Relaxed structures: Pm-3m ScAl3(110) on Pm-3m SmRh(110)

3 cells of ScAl3(110) on 4 of SmRh(110), with [1-11] along [001]; the film is strained by −1.8% and −1.8% in the plane and +1.2% along its normal. The learned potential PET-MAD placed the film on the substrate, for up to three pairs of terminations. DFT then relaxed up to 6 Å on each side of the interface, with the rest of the substrate held and the rest of the film rigid, and the same atoms of each slab alone.

The interface (36 Al, 20 Rh, 12 Sc and 20 Sm atoms), relaxed in r2SCAN+rVV10:
88
Lattice="6.9363 0 0 0 9.8095 0 0 0 35.84" pbc="T T F"
Sm 0.002 0 6.993
Sm 3.47 0 6.993
Sm 0.002 4.905 6.993
Sm 3.47 4.905 6.993
Rh 1.737 2.445 7.23
Rh 5.205 2.445 7.23
Rh 1.737 7.35 7.23
Rh 5.205 7.35 7.23
Rh 1.734 4.902 9.307
Rh 5.202 4.902 9.307
Rh 1.734 9.807 9.307
Rh 5.202 9.807 9.307
Sm 0.004 2.451 9.393
Sm 3.472 2.451 9.393
Sm 0.004 7.356 9.393
Sm 3.472 7.356 9.393
Sm 0 0 11.738
Sm 3.468 0 11.738
Rh 1.734 2.452 11.738
Rh 5.202 2.452 11.738
Sm 0 4.905 11.738
Sm 3.468 4.905 11.738
Rh 1.734 7.357 11.738
Rh 5.202 7.357 11.738
Rh 1.797 0.013 14.13
Sm 0.05 2.4 14.113
Rh 1.75 4.926 14.13
Rh 5.214 0.037 14.164
Sm 3.448 2.516 14.193
Rh 5.188 4.914 14.157
Sm 0.038 7.278 14.161
Sm 3.493 7.477 14.226
Rh 5.233 2.461 16.539
Sm 6.901 4.64 16.521
Sm 0.135 9.597 16.459
Sm 3.414 5.187 16.597
Sm 3.605 0.307 16.74
Rh 5.298 7.329 16.711
Rh 1.54 2.362 17.796
Rh 1.431 7.222 18.062
Al 6.219 1.625 18.737
Al 3.878 3.046 18.691
Al 3.788 7.839 18.679
Al 6.175 6.399 18.858
Al 1.603 4.773 19.002
Al 1.609 9.649 19.005
Al 3.902 0.654 20.208
Al 6.193 3.952 20.234
Sc 6.151 8.84 20.263
Sc 1.582 2.305 20.394
Sc 3.904 5.549 20.394
Al 1.559 7.205 20.438
Al 6.178 1.481 21.733
Al 3.912 3.095 21.754
Al 1.573 4.757 21.802
Al 6.2 6.39 21.779
Al 3.88 8.042 21.752
Al 1.559 9.649 21.786
Sc 3.892 0.672 23.216
Al 1.574 2.293 23.238
Sc 6.194 3.924 23.229
Al 3.892 5.567 23.245
Al 6.194 8.845 23.216
Sc 1.58 7.203 23.26
Al 6.192 1.486 24.711
Al 3.893 3.11 24.709
Al 1.567 4.756 24.711
Al 6.205 6.38 24.709
Al 3.88 8.025 24.711
Al 1.581 9.65 24.709
Sc 1.574 2.299 26.104
Sc 3.886 5.569 26.104
Sc 6.198 8.839 26.104
Al 3.886 0.664 26.181
Al 6.198 3.934 26.181
Al 1.574 7.203 26.181
Al 6.203 1.478 27.657
Al 3.881 3.121 27.658
Al 1.579 4.748 27.657
Al 6.193 6.391 27.658
Al 3.891 8.018 27.657
Al 1.569 9.66 27.658
Sc 3.883 0.665 29.114
Al 1.573 2.3 29.06
Sc 6.195 3.934 29.114
Al 3.885 5.57 29.06
Sc 1.571 7.204 29.114
Al 6.197 8.839 29.06

The strained slab of Pm-3m ScAl3(110) alone (36 Al and 12 Sc atoms), relaxed in r2SCAN+rVV10:
48
Lattice="6.9363 0 0 0 9.8095 0 0 0 24" pbc="T T F"
Al 6.196 1.527 6.891
Al 3.968 3.116 6.891
Al 1.572 4.797 6.891
Al 6.28 6.386 6.891
Al 3.884 8.067 6.891
Al 1.656 9.656 6.891
Al 3.926 0.687 8.148
Al 6.238 3.956 8.148
Al 1.614 7.226 8.148
Sc 1.614 2.322 8.367
Sc 3.926 5.592 8.367
Sc 6.238 8.862 8.367
Al 6.215 1.521 9.745
Al 3.95 3.123 9.745
Al 1.591 4.791 9.745
Al 6.262 6.393 9.745
Al 3.903 8.06 9.745
Al 1.638 9.662 9.745
Sc 3.926 0.687 11.221
Al 1.614 2.322 11.206
Sc 6.239 3.956 11.221
Al 3.926 5.592 11.206
Sc 1.614 7.226 11.221
Al 6.238 8.862 11.206
Al 6.231 1.51 12.705
Al 3.933 3.134 12.702
Al 1.607 4.779 12.705
Al 6.245 6.404 12.702
Al 3.919 8.049 12.705
Al 1.621 9.674 12.702
Sc 1.614 2.323 14.097
Sc 3.926 5.593 14.097
Sc 6.238 8.863 14.097
Al 3.926 0.688 14.175
Al 6.238 3.957 14.175
Al 1.614 7.227 14.175
Al 6.243 1.502 15.65
Al 3.921 3.144 15.652
Al 1.619 4.772 15.65
Al 6.233 6.414 15.652
Al 3.931 8.042 15.65
Al 1.609 9.684 15.652
Sc 3.923 0.689 17.107
Al 1.613 2.324 17.053
Sc 6.235 3.958 17.107
Al 3.925 5.593 17.053
Sc 1.611 7.228 17.107
Al 6.237 8.863 17.053

The interface (36 Al, 20 Rh, 12 Sc and 20 Sm atoms), relaxed in r2SCAN+rVV10:
88
Lattice="6.9363 0 0 0 9.8095 0 0 0 35.84" pbc="T T F"
Sm 0.002 0 6.972
Sm 3.47 0 6.972
Sm 0.002 4.905 6.972
Sm 3.47 4.905 6.972
Rh 1.737 2.445 7.209
Rh 5.205 2.445 7.209
Rh 1.737 7.35 7.209
Rh 5.205 7.35 7.209
Rh 1.734 4.902 9.286
Rh 5.202 4.902 9.286
Rh 1.734 9.807 9.286
Rh 5.202 9.807 9.286
Sm 0.004 2.451 9.372
Sm 3.472 2.451 9.372
Sm 0.004 7.356 9.372
Sm 3.472 7.356 9.372
Sm 0 0 11.717
Sm 3.468 0 11.717
Rh 1.734 2.452 11.717
Rh 5.202 2.452 11.717
Sm 0 4.905 11.717
Sm 3.468 4.905 11.717
Rh 1.734 7.357 11.717
Rh 5.202 7.357 11.717
Rh 1.735 0.003 14.114
Rh 5.205 0.003 14.149
Sm 3.442 2.53 14.15
Rh 1.734 4.908 14.123
Rh 5.204 4.907 14.136
Sm 0.03 2.372 14.159
Sm 0.027 7.284 14.152
Sm 3.44 7.444 14.157
Sm 3.487 0.267 16.555
Rh 5.276 2.469 16.567
Sm 0.02 4.666 16.565
Sm 3.454 5.154 16.556
Rh 5.133 7.357 16.57
Sm 6.93 9.552 16.559
Rh 1.694 2.445 17.738
Rh 1.804 7.392 17.74
Al 6.457 1.807 18.803
Al 3.972 8.031 18.81
Sc 4.03 3.117 18.866
Sc 6.397 6.719 18.864
Al 1.745 4.919 19.041
Sc 1.745 0.015 19.089
Al 6.372 4.144 20.322
Al 4.055 5.693 20.323
Al 4.093 0.765 20.37
Al 1.732 2.495 20.385
Al 1.758 7.343 20.384
Al 6.333 9.074 20.367
Al 4.045 3.27 21.833
Al 6.383 6.569 21.832
Al 1.745 0.014 21.884
Sc 6.363 1.664 21.862
Sc 1.745 4.919 21.928
Sc 4.064 8.174 21.863
Al 4.056 0.836 23.308
Al 1.742 2.461 23.32
Al 6.353 4.115 23.294
Al 4.074 5.723 23.294
Al 1.748 7.378 23.321
Al 6.371 9.003 23.307
Sc 1.745 0.015 24.796
Al 6.37 1.649 24.789
Sc 4.057 3.285 24.796
Al 1.746 4.919 24.789
Sc 6.369 6.555 24.796
Al 4.058 8.189 24.789
Al 4.042 0.843 26.273
Al 1.76 2.457 26.269
Al 6.354 4.113 26.273
Al 4.072 5.727 26.269
Al 1.729 7.383 26.273
Al 6.385 8.997 26.269
Sc 6.369 1.649 27.657
Sc 1.745 4.919 27.657
Sc 4.057 8.189 27.657
Al 1.745 0.013 27.881
Al 4.057 3.283 27.881
Al 6.369 6.553 27.881
Al 4.013 0.864 29.131
Al 1.793 2.435 29.13
Al 6.325 4.134 29.131
Al 4.105 5.704 29.13
Al 1.701 7.404 29.131
Al 6.417 8.974 29.13

The strained slab of Pm-3m ScAl3(110) alone (36 Al and 12 Sc atoms), relaxed in r2SCAN+rVV10:
48
Lattice="6.9363 0 0 0 9.8095 0 0 0 24" pbc="T T F"
Sc 1.752 0.022 6.902
Al 6.376 1.657 6.945
Sc 4.064 3.292 6.903
Al 1.752 4.927 6.945
Sc 6.376 6.562 6.903
Al 4.064 8.197 6.945
Al 4.061 0.832 8.344
Al 1.755 2.482 8.344
Al 6.373 4.102 8.345
Al 4.067 5.752 8.344
Al 1.749 7.372 8.345
Al 6.379 9.022 8.344
Al 1.753 0.022 9.823
Al 4.065 3.292 9.823
Al 6.377 6.561 9.823
Sc 6.377 1.657 9.893
Sc 1.753 4.926 9.893
Sc 4.065 8.197 9.893
Al 4.05 0.854 11.275
Al 1.769 2.459 11.274
Al 6.362 4.124 11.275
Al 4.081 5.728 11.274
Al 1.738 7.394 11.275
Al 6.393 8.998 11.274
Sc 1.753 0.021 12.771
Al 6.379 1.655 12.764
Sc 4.065 3.291 12.771
Al 1.755 4.925 12.764
Sc 6.378 6.561 12.771
Al 4.067 8.195 12.764
Al 4.05 0.85 14.247
Al 1.769 2.463 14.243
Al 6.362 4.119 14.247
Al 4.081 5.733 14.243
Al 1.738 7.389 14.247
Al 6.393 9.003 14.243
Sc 6.378 1.655 15.632
Sc 1.754 4.925 15.632
Sc 4.066 8.195 15.632
Al 1.753 0.02 15.855
Al 4.065 3.29 15.855
Al 6.377 6.559 15.855
Al 4.022 0.87 17.106
Al 1.801 2.441 17.104
Al 6.334 4.14 17.106
Al 4.114 5.711 17.104
Al 1.71 7.41 17.106
Al 6.426 8.981 17.104
